Relaxed point defects in MgZnSe2 (I-42d)

Each is one defect in a periodic cell, named by the atoms that it adds and removes. Nearby atoms may have rearranged, and its site needn't be the most stable one. Unless it was free, the lattice is the bulk crystal's, which may come from another functional.

Mg in place of one Se atom (Mg13Se23Zn12, charge +2), relaxed in r2SCAN:
48
Lattice="2.9094 -8.7283 -5.7832 2.9094 8.7283 -5.7832 8.7283 -2.9094 5.7832" pbc="T T T"
Mg 5.824 -2.914 -8.685
Zn 8.788 -0.058 -8.41
Se 4.319 -4.433 -7.255
Se 4.449 1.363 -7.292
Se 7.244 -1.39 -7.183
Mg 2.961 2.892 -5.851
Zn 5.824 -5.594 -5.82
Zn 5.807 0.026 -5.754
Zn 5.801 5.706 -5.794
Mg 8.736 -2.904 -5.729
Zn 11.632 0.044 -5.714
Mg 8.705 2.948 -5.724
Se 7.17 -4.356 -4.289
Se 12.941 -4.402 -4.277
Se 4.456 -1.457 -4.345
Se 10.286 -1.441 -4.319
Se 7.179 1.452 -4.3
Se 4.441 4.337 -4.323
Mg 3.043 -5.918 -2.99
Mg 2.906 0.017 -3.004
Mg 8.742 -5.817 -2.884
Zn 5.798 -2.879 -2.868
Zn 11.616 -2.89 -2.85
Mg 8.755 0.012 -2.877
Zn 5.87 2.947 -2.911
Zn 11.63 2.866 -2.922
Mg 8.718 5.803 -2.868
Se 10.109 -10.004 -1.497
Se 4.361 -4.307 -1.478
Se 7.292 -1.553 -1.464
Se 7.274 -7.301 -1.387
Se 10.167 -4.265 -1.438
Se 4.306 1.512 -1.38
Se 10.215 1.566 -1.437
Se 7.255 4.284 -1.421
Se 1.48 -1.429 -1.349
Mg 11.275 5.742 -0.107
Mg 11.626 -5.784 -0.012
Zn 8.73 -2.906 -0.005
Mg 5.94 -0.007 -0.017
Zn 8.722 2.891 -0.007
Mg 2.598 0.381 0.381
Se 4.243 -1.418 1.421
Se 10.109 -1.429 1.393
Se 10.179 -7.291 1.475
Se 7.383 -4.34 1.48
Se 7.363 1.469 1.45
Zn 8.747 -0.009 2.835

Mg in place of one Se atom (Mg13Se23Zn12, charge +4), relaxed in r2SCAN:
48
Lattice="2.9094 -8.7283 -5.7832 2.9094 8.7283 -5.7832 8.7283 -2.9094 5.7832" pbc="T T T"
Mg 5.737 -2.883 -8.785
Mg 5.382 3.324 -8.371
Zn 8.927 -0.53 -8.125
Se 4.21 -4.378 -7.327
Se 4.365 1.379 -7.221
Se 7.118 -1.519 -7.076
Zn 6.043 -5.368 -6.328
Zn 11.578 -0.028 -5.787
Mg 8.618 2.926 -5.773
Zn 5.656 5.821 -5.769
Mg 8.673 -3.02 -5.655
Mg 2.935 -2.864 -5.692
Zn 5.765 0.053 -5.704
Mg 7.332 -7.304 -4.351
Se 10.222 -1.451 -4.381
Se 7.061 -4.603 -4.268
Se 12.846 -4.376 -4.324
Se 4.442 -1.422 -4.271
Se 7.158 1.455 -4.31
Se 4.397 4.343 -4.319
Mg 8.61 5.846 -2.974
Zn 5.705 -2.916 -2.877
Zn 11.618 -2.797 -2.907
Mg 2.804 -0.008 -2.904
Mg 8.756 0.029 -2.929
Zn 5.837 2.94 -2.922
Zn 11.481 2.925 -2.92
Mg 8.969 -5.659 -2.658
Se 7.197 -7.307 -1.561
Se 7.414 -1.728 -1.619
Se 10.05 -10.05 -1.521
Se 1.377 -1.563 -1.48
Se 7.192 4.323 -1.46
Se 4.301 -4.203 -1.388
Se 4.346 1.467 -1.371
Se 10.12 1.553 -1.411
Se 10.325 -4.154 -1.32
Mg 11.155 5.484 -0.376
Mg 6.061 -0.227 -0.257
Zn 8.616 2.918 -0.054
Mg 11.564 -0.023 0.013
Zn 8.722 -2.949 0.069
Se 9.957 -7.199 1.355
Se 7.255 -4.337 1.419
Se 4.146 -1.267 1.375
Se 7.165 1.442 1.413
Se 10.027 -1.434 1.466
Zn 8.631 -0.041 2.834

Mg in place of one Se atom (Mg13Se23Zn12, charge -2), relaxed in r2SCAN:
48
Lattice="2.9094 -8.7283 -5.7832 2.9094 8.7283 -5.7832 8.7283 -2.9094 5.7832" pbc="T T T"
Mg 5.828 -2.864 -8.748
Zn 7.899 0.693 -7.802
Se 4.359 -4.373 -7.3
Se 4.423 1.356 -7.283
Se 7.19 -1.562 -7.029
Mg 2.93 -2.934 -5.752
Mg 8.837 -2.94 -5.71
Zn 5.72 -0.051 -5.747
Mg 14.297 -2.766 -5.617
Zn 5.561 -5.779 -5.522
Mg 5.233 -8.138 -4.6
Se 12.851 -4.455 -4.358
Se 7.219 1.455 -4.415
Se 4.459 4.402 -4.436
Se 7.287 -4.287 -4.271
Se 10.374 -1.449 -4.323
Se 4.38 -1.433 -4.245
Mg 3.408 -6.313 -3.279
Mg 8.764 0.002 -2.967
Zn 5.805 2.905 -2.992
Zn 5.852 -2.895 -2.878
Mg 8.688 -5.84 -2.841
Zn 11.645 -2.946 -2.824
Mg 2.86 0.081 -2.847
Se 10.139 -10.075 -1.573
Se 4.346 -4.313 -1.569
Se 7.309 -1.488 -1.461
Se 4.352 1.649 -1.489
Se 10.187 1.558 -1.504
Se 7.271 4.304 -1.547
Se 10.171 -4.297 -1.385
Se 1.343 -1.424 -1.415
Se 7.402 -7.398 -1.291
Zn 2.909 -2.898 -0.184
Mg 5.847 -5.767 -0.092
Mg 5.772 0.041 -0.109
Mg 11.682 -0.001 -0.099
Zn 8.642 2.869 -0.072
Zn 8.723 -2.885 0.011
Zn 8.916 -8.686 0.078
Se 4.142 -1.345 1.297
Se 7.339 -4.326 1.444
Se 10.106 -1.392 1.397
Se 7.277 1.448 1.41
Se 10.312 -7.373 1.569
Zn 8.814 -5.817 2.847
Mg 5.713 -2.797 2.774
Zn 8.731 0.067 2.861

Mg in place of one Se atom (Mg13Se23Zn12, charge -4), loosely relaxed in r2SCAN:
48
Lattice="2.9094 -8.7283 -5.7832 2.9094 8.7283 -5.7832 8.7283 -2.9094 5.7832" pbc="T T T"
Mg 5.815 -2.773 -8.746
Mg 5.675 2.823 -8.67
Se 4.475 -4.486 -7.539
Se 7.299 -1.365 -7.248
Se 4.212 1.33 -7.058
Mg 8.715 -2.899 -5.788
Zn 5.802 -0.124 -5.815
Mg 3.176 -3.505 -5.582
Mg 3.136 -8.232 -5.431
Mg 6.399 -7.499 -5.098
Zn 4.422 -5.963 -4.848
Se 7.409 -4.517 -4.374
Se 13.015 -4.235 -4.438
Se 7.244 1.404 -4.403
Se 4.489 4.434 -4.371
Se 4.477 -1.618 -4.34
Se 10.354 -1.517 -4.344
Zn 4.644 -7.709 -3.099
Zn 5.834 -3.232 -3.044
Mg 8.813 -0.043 -2.963
Zn 5.905 2.937 -2.988
Mg 2.933 -0.13 -2.914
Mg 8.818 -5.877 -2.782
Zn 11.63 -3.02 -2.811
Zn 11.527 3.072 -2.804
Se 7.496 -1.797 -1.625
Se 4.652 1.292 -1.641
Se 10.204 -10.078 -1.478
Se 7.336 -7.434 -1.456
Se 7.301 4.347 -1.533
Se 4.282 -4.24 -1.412
Se 1.334 -1.389 -1.352
Se 10.113 1.559 -1.395
Se 10.403 -4.541 -1.292
Mg 5.806 -5.896 -0.198
Mg 6.117 -0.268 -0.228
Zn 2.944 -2.755 -0.051
Zn 8.797 -8.652 0.021
Zn 8.869 -3.125 -0.036
Mg 11.57 0.04 0.101
Zn 8.686 2.99 0.055
Se 4.365 -1.295 1.298
Se 7.303 1.395 1.337
Se 7.253 -4.347 1.388
Se 10.086 -1.558 1.444
Se 9.909 -7.184 1.658
Mg 5.811 -2.759 2.808
Zn 8.707 0.015 2.845

Mg in place of one Se atom (Mg13Se23Zn12, charge +3, atomic moments summing to 0.3 μB), relaxed in r2SCAN:
48
Lattice="2.9094 -8.7283 -5.7832 2.9094 8.7283 -5.7832 8.7283 -2.9094 5.7832" pbc="T T T"
Mg 5.812 -2.909 -8.705
Mg 5.636 3.1 -8.477
Zn 8.968 -0.265 -8.247
Se 4.322 -4.441 -7.266
Se 7.232 -1.419 -7.166
Se 4.391 1.334 -7.235
Zn 6.038 -5.457 -6.022
Zn 5.796 5.704 -5.765
Mg 8.732 -2.915 -5.685
Zn 5.829 0.032 -5.737
Zn 11.629 0.029 -5.72
Mg 8.705 2.926 -5.717
Se 4.473 -1.464 -4.363
Se 7.17 -4.381 -4.261
Se 12.936 -4.386 -4.268
Se 10.281 -1.422 -4.32
Se 7.193 1.446 -4.294
Se 4.437 4.333 -4.319
Mg 2.909 0.006 -3.059
Zn 11.552 2.873 -2.977
Mg 8.767 -5.834 -2.878
Zn 11.584 -2.88 -2.867
Zn 5.809 -2.846 -2.885
Mg 8.767 0.02 -2.858
Zn 5.92 2.981 -2.942
Mg 8.7 5.804 -2.866
Se 10.108 -10.013 -1.494
Se 7.304 -1.554 -1.469
Se 7.285 -7.301 -1.385
Se 4.399 -4.251 -1.43
Se 10.169 -4.268 -1.444
Se 1.504 -1.463 -1.392
Se 4.331 1.485 -1.409
Se 10.22 1.584 -1.422
Se 7.253 4.29 -1.399
Mg 11.196 5.585 -0.261
Mg 11.648 -5.769 -0.031
Zn 8.727 -2.918 -0.021
Mg 5.987 0 -0.013
Mg 11.641 -0.027 -0.024
Zn 8.718 2.887 0.018
Mg 2.654 0.296 0.242
Se 10.124 -7.224 1.43
Se 4.244 -1.394 1.424
Se 10.078 -1.45 1.401
Se 7.346 -4.312 1.465
Se 7.379 1.46 1.468
Zn 8.749 -0.03 2.839

Mg in place of one Se atom (Mg13Se23Zn12, charge +1, atomic moments summing to 0.5 μB), relaxed in r2SCAN:
48
Lattice="2.9094 -8.7283 -5.7832 2.9094 8.7283 -5.7832 8.7283 -2.9094 5.7832" pbc="T T T"
Mg 5.893 -2.865 -8.695
Zn 8.296 0.438 -8.319
Se 4.305 -4.342 -7.339
Se 4.479 1.345 -7.269
Se 7.268 -1.427 -7.104
Zn 5.668 -5.649 -5.864
Mg 3.007 2.897 -5.852
Zn 5.89 5.72 -5.785
Mg 8.752 -2.945 -5.705
Zn 5.796 -0.038 -5.723
Zn 11.674 0.036 -5.67
Mg 8.772 2.952 -5.681
Se 7.125 -4.41 -4.336
Se 12.984 -4.377 -4.31
Se 4.425 -1.477 -4.301
Se 10.306 -1.468 -4.297
Se 7.202 1.437 -4.302
Se 4.486 4.347 -4.33
Mg 3.327 -6.177 -3.015
Mg 2.921 0.067 -2.98
Mg 8.692 -5.83 -2.871
Zn 5.812 -2.924 -2.873
Mg 8.761 -0.006 -2.873
Zn 5.883 2.918 -2.892
Zn 11.651 -2.893 -2.825
Se 10.095 -9.976 -1.555
Se 4.404 -4.351 -1.46
Se 7.289 -1.564 -1.461
Se 10.166 -4.282 -1.437
Se 1.528 -1.445 -1.369
Se 4.329 1.553 -1.414
Se 10.237 1.558 -1.441
Se 7.297 4.304 -1.443
Se 7.306 -7.323 -1.318
Mg 11.141 5.561 -0.406
Mg 11.609 -5.815 0.014
Zn 8.73 -2.913 0.002
Mg 5.873 -0.019 -0.045
Zn 8.729 2.889 -0.008
Mg 2.486 0.484 0.536
Se 10.116 -1.408 1.38
Se 4.167 -1.337 1.4
Se 7.327 1.482 1.411
Se 10.29 -7.402 1.545
Se 7.418 -4.322 1.551
Mg 5.72 -2.826 2.834
Zn 8.749 0.041 2.798
Zn 8.814 -5.912 2.86

Mg in place of one Se atom (Mg13Se23Zn12, charge -1, atomic moments summing to 0.3 μB), relaxed in r2SCAN:
48
Lattice="2.9094 -8.7283 -5.7832 2.9094 8.7283 -5.7832 8.7283 -2.9094 5.7832" pbc="T T T"
Mg 5.857 -2.828 -8.751
Zn 7.94 0.657 -7.785
Se 4.313 -4.323 -7.365
Se 4.421 1.357 -7.271
Se 7.203 -1.547 -7.001
Mg 2.963 2.927 -5.86
Zn 5.405 -5.838 -5.751
Mg 8.767 -3.018 -5.664
Zn 5.717 -0.054 -5.727
Mg 5.302 -8.1 -4.556
Se 12.951 -4.361 -4.39
Se 7.206 1.454 -4.384
Se 4.474 4.411 -4.405
Se 7.138 -4.428 -4.325
Se 4.375 -1.46 -4.264
Se 10.322 -1.483 -4.312
Mg 3.389 -6.202 -3.064
Zn 5.819 2.917 -2.957
Mg 8.661 -5.841 -2.856
Zn 5.844 -2.928 -2.903
Mg 8.754 0.002 -2.94
Mg 2.878 0.081 -2.89
Zn 11.65 -2.94 -2.841
Se 10.146 -10.025 -1.556
Se 4.38 -4.296 -1.486
Se 1.416 -1.491 -1.478
Se 7.294 -1.523 -1.484
Se 4.332 1.639 -1.494
Se 10.196 1.557 -1.493
Se 7.275 4.314 -1.516
Se 10.158 -4.297 -1.422
Se 7.37 -7.371 -1.261
Mg 11.505 -11.569 -0.072
Zn 2.932 -2.888 -0.111
Mg 5.799 0.043 -0.133
Zn 8.697 2.915 -0.059
Mg 11.622 -5.839 0.018
Mg 5.867 -5.743 0.011
Zn 8.732 -2.882 -0.005
Zn 8.846 -8.72 0.104
Se 4.175 -1.311 1.328
Se 10.102 -1.385 1.391
Se 7.285 1.495 1.375
Se 7.38 -4.303 1.487
Se 10.306 -7.412 1.559
Zn 8.811 -5.867 2.837
Mg 5.727 -2.79 2.814
Zn 8.707 0.089 2.804

Mg in place of one Se atom (Mg13Se23Zn12, charge -3, atomic moments summing to 0.4 μB), loosely relaxed in r2SCAN:
48
Lattice="2.9094 -8.7283 -5.7832 2.9094 8.7283 -5.7832 8.7283 -2.9094 5.7832" pbc="T T T"
Zn 7.535 0.939 -8.817
Mg 5.835 -2.793 -8.727
Mg 5.741 2.924 -8.641
Se 4.478 -4.471 -7.477
Se 7.295 -1.385 -7.212
Se 4.261 1.367 -7.101
Mg 8.62 -3.005 -5.756
Zn 5.807 -0.104 -5.807
Mg 3.073 -3.371 -5.662
Mg 2.877 2.954 -5.685
Mg 3.234 -8.343 -5.553
Mg 6.318 -7.563 -5.144
Zn 4.349 -5.937 -4.968
Se 7.205 -4.641 -4.388
Se 13.078 -4.223 -4.423
Se 4.474 -1.614 -4.354
Se 10.289 -1.564 -4.36
Se 7.253 1.412 -4.392
Se 4.519 4.422 -4.351
Zn 5.843 -3.161 -2.99
Mg 8.816 -0.036 -2.962
Zn 5.924 2.923 -2.964
Mg 2.958 -0.104 -2.93
Mg 8.771 -5.89 -2.809
Zn 11.662 -2.979 -2.838
Zn 11.532 3.025 -2.827
Se 7.495 -1.787 -1.622
Se 4.654 1.293 -1.623
Se 7.255 -7.426 -1.484
Se 7.3 4.339 -1.5
Se 10.228 -10.066 -1.439
Se 10.366 -4.503 -1.359
Se 4.322 -4.231 -1.377
Se 1.402 -1.452 -1.401
Se 10.135 1.548 -1.398
Mg 6.144 -0.23 -0.212
Mg 5.847 -5.859 -0.109
Zn 8.696 -8.706 -0.016
Zn 8.882 -3.081 -0.03
Zn 2.971 -2.764 0.004
Zn 8.735 3.003 0.04
Se 4.4 -1.28 1.318
Se 7.291 -4.311 1.42
Se 10.101 -1.527 1.448
Se 7.354 1.431 1.359
Se 9.877 -7.233 1.586
Mg 5.817 -2.756 2.862
Zn 8.724 0.032 2.867

Zn in place of one Se atom (Mg12Se23Zn13, charge +4), relaxed in r2SCAN:
48
Lattice="2.9094 -8.7283 -5.7832 2.9094 8.7283 -5.7832 8.7283 -2.9094 5.7832" pbc="T T T"
Mg 5.791 -2.88 -8.678
Mg 5.495 3.237 -8.337
Zn 9.01 -0.292 -8.124
Se 4.326 -4.444 -7.248
Se 4.367 1.348 -7.205
Se 7.221 -1.41 -7.135
Zn 6.108 -5.394 -6.071
Zn 11.62 -0.007 -5.707
Zn 5.818 0.053 -5.727
Mg 8.692 2.911 -5.735
Zn 5.801 5.638 -5.687
Mg 8.694 -2.901 -5.626
Se 4.464 -1.451 -4.366
Se 12.968 -4.333 -4.265
Se 10.262 -1.409 -4.292
Se 7.208 1.438 -4.288
Se 4.403 4.318 -4.272
Se 7.136 -4.39 -4.224
Mg 2.865 0.034 -3.157
Zn 11.39 2.738 -3.148
Zn 6.043 3.069 -3.022
Mg 8.764 -5.811 -2.86
Zn 11.581 -2.859 -2.865
Zn 5.78 -2.824 -2.881
Mg 8.753 0.018 -2.813
Mg 8.717 5.784 -2.839
Se 10.113 -10.019 -1.486
Se 7.263 -1.543 -1.452
Se 7.311 -7.291 -1.36
Se 4.395 -4.228 -1.397
Se 10.174 -4.25 -1.445
Se 1.512 -1.505 -1.415
Se 4.314 1.475 -1.389
Se 10.214 1.608 -1.401
Se 7.236 4.322 -1.364
Mg 11.181 5.516 -0.35
Zn 3.081 -0.189 -0.251
Zn 8.712 -2.917 -0.054
Mg 11.651 -5.751 -0.043
Mg 11.607 -0.034 0
Zn 8.732 2.94 0.043
Mg 6.06 0.048 0.052
Se 10.121 -7.226 1.397
Se 7.312 -4.297 1.436
Se 10.011 -1.426 1.389
Se 4.226 -1.353 1.489
Se 7.413 1.524 1.506
Zn 8.738 -0.006 2.863

Zn in place of one Se atom (Mg12Se23Zn13, charge -2), loosely relaxed in r2SCAN:
48
Lattice="2.9094 -8.7283 -5.7832 2.9094 8.7283 -5.7832 8.7283 -2.9094 5.7832" pbc="T T T"
Mg 5.869 -2.87 -8.74
Mg 6.166 2.45 -8.669
Zn 8.225 0.603 -8.204
Se 4.427 -4.409 -7.307
Se 4.372 1.269 -7.189
Se 7.278 -1.473 -7.124
Mg 2.975 -3.004 -5.756
Mg 8.841 -2.934 -5.769
Mg 14.394 -2.911 -5.802
Mg 2.945 2.901 -5.837
Zn 5.875 -5.888 -5.727
Zn 5.797 -0.122 -5.736
Zn 4.675 -7.568 -4.668
Se 12.917 -4.464 -4.388
Se 7.276 1.399 -4.427
Se 4.482 4.39 -4.436
Se 7.312 -4.295 -4.305
Se 4.42 -1.493 -4.256
Se 10.368 -1.495 -4.307
Zn 5.902 2.91 -3.059
Mg 8.716 -5.856 -2.876
Zn 5.862 -2.953 -2.865
Zn 11.659 -3.011 -2.856
Mg 8.745 -0.066 -2.924
Mg 2.892 0.053 -2.862
Se 10.148 -10.103 -1.602
Se 4.481 1.615 -1.618
Se 7.312 4.303 -1.568
Se 4.377 -4.307 -1.45
Se 1.385 -1.535 -1.527
Se 10.197 1.506 -1.513
Se 10.197 -4.346 -1.382
Se 7.262 -1.526 -1.407
Se 7.451 -7.392 -1.284
Mg 5.898 -5.814 -0.053
Zn 2.924 -2.822 -0.091
Zn 8.682 2.863 -0.094
Zn 8.729 -2.926 0.006
Mg 5.7 0.038 -0.034
Zn 8.925 -8.779 0.074
Se 10.109 -1.427 1.405
Se 4.03 -1.236 1.412
Se 7.315 1.445 1.388
Se 7.36 -4.353 1.46
Se 10.336 -7.455 1.561
Mg 5.682 -2.762 2.71
Zn 8.823 -5.909 2.808
Zn 8.756 0.06 2.866

Zn in place of one Se atom (Mg12Se23Zn13, charge -4), loosely relaxed in r2SCAN:
48
Lattice="2.9094 -8.7283 -5.7832 2.9094 8.7283 -5.7832 8.7283 -2.9094 5.7832" pbc="T T T"
Mg 5.911 -2.834 -8.812
Zn 8.399 0.309 -8.614
Se 4.261 -4.174 -7.41
Se 4.474 1.333 -7.296
Se 7.271 -1.463 -7.141
Mg 8.852 -2.928 -5.801
Zn 5.751 -0.09 -5.761
Mg 2.953 2.789 -5.839
Mg 3.037 -8.624 -5.733
Mg 2.883 -2.856 -5.697
Zn 5.263 -5.429 -5.45
Zn 5.291 -7.721 -5.043
Se 12.999 -4.374 -4.452
Se 4.448 4.32 -4.463
Se 7.306 1.373 -4.437
Se 7.285 -4.136 -4.259
Se 10.339 -1.475 -4.301
Se 4.341 -1.348 -4.176
Mg 3.575 -6.357 -3.434
Zn 5.948 2.889 -3.063
Mg 8.623 -5.792 -2.873
Zn 11.717 -2.965 -2.873
Mg 8.659 -0.126 -2.858
Zn 11.738 2.681 -2.947
Zn 5.837 -2.822 -2.791
Mg 2.813 0.183 -2.507
Se 4.412 -4.428 -1.575
Se 4.456 1.846 -1.576
Se 10.218 -10.138 -1.538
Se 1.381 -1.698 -1.496
Se 10.161 1.416 -1.463
Se 7.375 4.241 -1.485
Se 7.414 -7.45 -1.356
Se 10.146 -4.231 -1.414
Se 7.105 -1.384 -1.244
Mg 5.901 -5.865 -0.096
Zn 2.987 -3.021 -0.134
Zn 8.891 -8.761 0.047
Zn 8.669 -2.825 0.009
Zn 8.697 2.812 0.007
Mg 5.139 0.237 0.283
Se 7.472 -4.494 1.401
Se 7.192 1.465 1.42
Se 10.299 -7.445 1.508
Se 4.247 -1.799 1.532
Se 10.084 -1.429 1.493
Mg 5.953 -3.031 2.827
Zn 8.661 0.1 2.862

Zn in place of one Se atom (Mg12Se23Zn13, charge -1, atomic moments summing to 0.4 μB), relaxed in r2SCAN:
48
Lattice="2.9094 -8.7283 -5.7832 2.9094 8.7283 -5.7832 8.7283 -2.9094 5.7832" pbc="T T T"
Mg 5.885 -2.844 -8.762
Mg 6.152 2.55 -8.555
Zn 8.231 0.504 -8.141
Se 4.383 -4.381 -7.377
Se 4.377 1.273 -7.182
Se 7.26 -1.491 -7.081
Zn 5.736 -5.915 -5.981
Mg 2.937 -3.01 -5.772
Mg 2.954 2.911 -5.819
Mg 8.779 -3.006 -5.721
Zn 5.788 -0.106 -5.708
Zn 11.768 -0.052 -5.686
Zn 4.772 -7.542 -4.575
Se 7.173 -4.442 -4.366
Se 13.004 -4.364 -4.415
Se 7.259 1.413 -4.393
Se 4.502 4.398 -4.417
Se 4.417 -1.528 -4.284
Se 10.321 -1.516 -4.303
Zn 5.912 2.935 -3.018
Mg 8.69 -5.878 -2.901
Zn 5.857 -2.984 -2.898
Zn 11.66 -2.996 -2.864
Mg 8.741 -0.055 -2.901
Mg 2.906 0.027 -2.917
Se 10.155 -10.053 -1.573
Se 4.463 1.583 -1.63
Se 1.453 -1.56 -1.534
Se 10.211 1.514 -1.499
Se 7.317 4.319 -1.535
Se 10.185 -4.362 -1.427
Se 4.41 -4.294 -1.395
Se 7.263 -1.565 -1.438
Se 7.405 -7.376 -1.273
Mg 5.74 0.021 -0.06
Zn 8.741 2.915 -0.083
Mg 5.916 -5.79 0.032
Zn 8.743 -2.942 -0.014
Zn 2.957 -2.812 -0.037
Se 10.106 -1.436 1.393
Se 4.061 -1.2 1.437
Se 7.333 1.478 1.35
Se 7.393 -4.33 1.505
Se 10.323 -7.475 1.564
Zn 8.826 -5.919 2.828
Mg 5.697 -2.751 2.756
Zn 8.728 0.056 2.804
Mg 8.674 -2.891 5.627

Zn in place of one Se atom (Mg12Se23Zn13, charge -3, atomic moments summing to 0.4 μB), loosely relaxed in r2SCAN:
48
Lattice="2.9094 -8.7283 -5.7832 2.9094 8.7283 -5.7832 8.7283 -2.9094 5.7832" pbc="T T T"
Mg 5.908 -2.82 -8.795
Zn 8.27 0.436 -8.478
Se 4.335 -4.244 -7.409
Se 4.482 1.349 -7.284
Se 7.277 -1.467 -7.119
Mg 8.844 -2.935 -5.778
Zn 5.787 -0.073 -5.757
Mg 2.988 2.842 -5.837
Mg 2.94 -2.938 -5.722
Zn 5.226 -5.383 -5.315
Zn 4.843 -7.645 -4.894
Se 12.975 -4.387 -4.437
Se 7.255 1.397 -4.372
Se 4.485 4.324 -4.388
Se 7.319 -4.238 -4.267
Se 10.367 -1.481 -4.322
Se 4.412 -1.426 -4.227
Mg 3.447 -6.168 -3.236
Zn 11.691 2.746 -2.985
Mg 8.703 -5.828 -2.856
Zn 11.721 -2.952 -2.862
Mg 8.74 -0.082 -2.91
Zn 5.83 2.809 -2.91
Zn 5.86 -2.912 -2.832
Mg 2.875 0.062 -2.694
Se 10.162 -10.122 -1.617
Se 4.399 -4.347 -1.477
Se 1.401 -1.688 -1.533
Se 10.19 1.458 -1.467
Se 7.327 4.255 -1.516
Se 7.398 -7.418 -1.355
Se 10.213 -4.282 -1.406
Se 7.264 -1.498 -1.364
Se 4.354 1.655 -1.409
Mg 5.872 -5.866 -0.063
Zn 2.968 -2.936 -0.055
Zn 8.886 -8.764 0.008
Zn 8.757 -2.901 0.017
Mg 5.659 0.022 0.02
Zn 8.705 2.849 -0.036
Se 7.409 -4.427 1.411
Se 4.198 -1.484 1.45
Se 7.299 1.454 1.414
Se 10.24 -7.413 1.495
Se 10.138 -1.447 1.454
Mg 5.795 -2.926 2.74
Zn 8.743 0.06 2.859
Mg 8.695 -2.916 5.663

One interstitial Zn atom (Mg32Se64Zn33, charge +2), relaxed in r2SCAN:
129
Lattice="0 -11.6377 -11.5663 -11.6377 0 -11.5663 11.6377 0 -11.5663" pbc="T T T"
Se -1.448 -10.28 -30.386
Se -4.437 -10.185 -27.501
Se 1.368 -10.198 -27.491
Se -1.342 -7.302 -27.526
Zn 0.02 -8.741 -26.066
Se -7.269 -10.087 -24.58
Se -1.439 -10.106 -24.617
Se 4.376 -10.1 -24.607
Se 1.489 -7.392 -24.622
Se -4.336 -7.296 -24.558
Se -1.485 -4.34 -24.558
Zn -2.914 -8.885 -23.157
Zn 2.946 -8.743 -23.152
Zn -2.909 -5.81 -23.197
Mg 5.819 -11.617 -23.146
Mg 0.181 -5.827 -23.148
Se -10.099 -10.195 -21.704
Se -4.296 -10.195 -21.684
Se 1.547 -10.188 -21.725
Se 7.367 -10.177 -21.711
Se -7.397 -7.305 -21.678
Se 4.28 -7.274 -21.708
Se -1.545 -7.246 -21.709
Se -4.281 -4.394 -21.706
Se 1.575 -4.334 -21.683
Se -1.526 -1.443 -21.681
Zn 2.91 -11.634 -20.258
Zn 8.719 -11.611 -20.257
Mg 5.824 -8.727 -20.266
Zn 2.938 -5.819 -20.259
Mg 0.071 -8.788 -20.207
Mg -5.843 -8.743 -20.242
Mg 0.018 -2.903 -20.241
Zn -2.916 -5.826 -20.066
Se -7.283 -10.281 -18.807
Se -1.464 -10.267 -18.82
Se 4.365 -10.266 -18.817
Se -10.177 -7.199 -18.814
Se -4.391 -7.216 -18.777
Se 1.452 -7.168 -18.821
Se 7.274 -7.184 -18.821
Se -7.272 -4.468 -18.819
Se -1.438 -4.43 -18.78
Se 4.357 -4.437 -18.818
Se -4.358 -1.37 -18.818
Se 1.457 -1.364 -18.807
Zn 0.017 -11.622 -17.381
Mg -8.73 -8.739 -17.361
Mg 2.9 -8.726 -17.381
Mg 8.731 -8.733 -17.405
Zn 5.816 -5.807 -17.416
Mg 2.908 -2.902 -17.361
Zn -0.003 -0.006 -17.369
Mg -2.903 -8.745 -17.336
Zn -5.832 -5.808 -17.333
Zn 0.008 -5.832 -17.335
Mg -2.919 -2.897 -17.339
Se 7.162 -4.334 -15.959
Se -4.455 -10.194 -15.919
Se 1.371 -10.179 -15.921
Se -7.183 -7.287 -15.925
Se -1.37 -7.275 -15.915
Se 4.434 -7.234 -15.939
Se -10.252 -4.4 -15.94
Se -4.452 -4.364 -15.915
Se 1.36 -4.354 -15.926
Se -7.19 -1.456 -15.92
Se -1.369 -1.449 -15.92
Se 4.448 -1.446 -15.922
Mg 8.729 -5.818 -14.663
Zn 5.669 -8.842 -14.631
Mg -2.906 -11.617 -14.471
Mg 2.913 -11.631 -14.48
Zn -5.804 -8.724 -14.475
Zn -0.003 -8.728 -14.477
Mg -8.692 -5.828 -14.474
Mg -2.911 -5.82 -14.464
Mg 2.87 -5.809 -14.474
Zn -5.817 -2.909 -14.478
Zn -0.017 -2.917 -14.476
Zn 5.798 -2.902 -14.496
Mg -2.915 -0.022 -14.474
Mg 2.908 -0.001 -14.468
Se 4.327 -4.247 -13.052
Se -1.454 -10.091 -13.03
Se -4.364 -7.361 -13.027
Se 1.447 -7.362 -13.029
Se -7.267 -4.276 -13.03
Se -1.458 -4.278 -13.027
Se -10.182 -1.541 -13.015
Se -4.366 -1.547 -13.031
Se 1.439 -1.539 -13.041
Se 7.255 -1.532 -13.049
Mg -0.007 -11.617 -11.585
Zn -2.902 -8.713 -11.587
Zn 2.871 -8.734 -11.585
Mg -5.809 -5.818 -11.582
Mg -0.011 -5.819 -11.581
Mg 5.634 -5.814 -11.578
Zn -8.691 -2.905 -11.587
Zn -2.918 -2.924 -11.587
Zn 2.869 -2.894 -11.585
Zn 8.731 -2.752 -11.589
Mg -5.815 -0.021 -11.587
Mg -0.003 -0.021 -11.581
Se 4.268 -1.447 -10.158
Se -1.54 -7.275 -10.134
Se -4.28 -4.363 -10.135
Se 1.537 -4.364 -10.14
Se -1.55 -1.46 -10.145
Se -7.36 -1.444 -10.139
Mg -0.001 -8.731 -8.698
Zn -2.909 -5.818 -8.705
Zn 2.879 -5.818 -8.69
Mg -5.818 -2.906 -8.7
Mg -0.004 -2.908 -8.7
Zn -8.733 -0.004 -8.691
Zn -2.903 -0.026 -8.692
Mg 5.743 -2.845 -8.639
Se -1.456 -4.45 -7.255
Se -4.372 -1.358 -7.253
Se 1.455 -1.367 -7.251
Zn -0.001 -5.826 -5.85
Mg -2.913 -2.902 -5.838
Mg 2.919 -2.907 -5.816
Zn -5.822 -0.001 -5.802
Zn 5.801 -0.012 -5.812
Se -1.382 -1.448 -4.369
Zn 0.168 -2.776 -3.076
